Relaxed crystal structures

CaAg2Ge2 (I4/mmm), relaxed in r2SCAN:
{"group": "I4/mmm", "cell": {"a": 4.323, "c": 10.895}, "sites": [["Ca", "2a", 0, 0, 0], ["Ag", "4d", 0, 0.5, 0.25], ["Ge", "4e", 0, 0, 0.3901]]}

AgGe (I4/mmm), relaxed in r2SCAN:
{"group": "I4/mmm", "cell": {"a": 4.917, "c": 8.123}, "sites": [["Ag", "4d", 0, 0.5, 0.25], ["Ge", "4e", 0, 0, 0.3524]]}

CaLaGe2 (Amm2), relaxed in r2SCAN:
{"group": "Amm2", "cell": {"a": 4.059, "b": 4.58, "c": 11.111}, "sites": [["Ca", "2a", 0, 0, 0], ["La", "2b", 0.5, 0, 0.2755], ["Ge", "2a", 0, 0, 0.7112], ["Ge", "2b", 0.5, 0, 0.5581]]}

YPt3Ge (P4mm), relaxed in r2SCAN:
{"group": "P4mm", "cell": {"a": 4.036, "c": 5.723}, "sites": [["Y", "1a", 0, 0, 0], ["Pt", "1b", 0.5, 0.5, 0.0763], ["Pt", "2c", 0.5, 0, 0.4148], ["Ge", "1b", 0.5, 0.5, 0.666]]}

LiMgPtGe (F-43m), relaxed in r2SCAN:
{"group": "F-43m", "cell": {"a": 6.196}, "sites": [["Li", "4a", 0, 0, 0], ["Mg", "4c", 0.25, 0.25, 0.25], ["Pt", "4b", 0.5, 0.5, 0.5], ["Ge", "4d", 0.75, 0.75, 0.75]]}

Mg2Ge (P63/mmc), relaxed in r2SCAN:
{"group": "P6_3/mmc", "cell": {"a": 4.646, "c": 6.152}, "sites": [["Mg", "2a", 0, 0, 0], ["Mg", "2d", "1/3", "2/3", 0.75], ["Ge", "2c", "1/3", "2/3", 0.25]]}
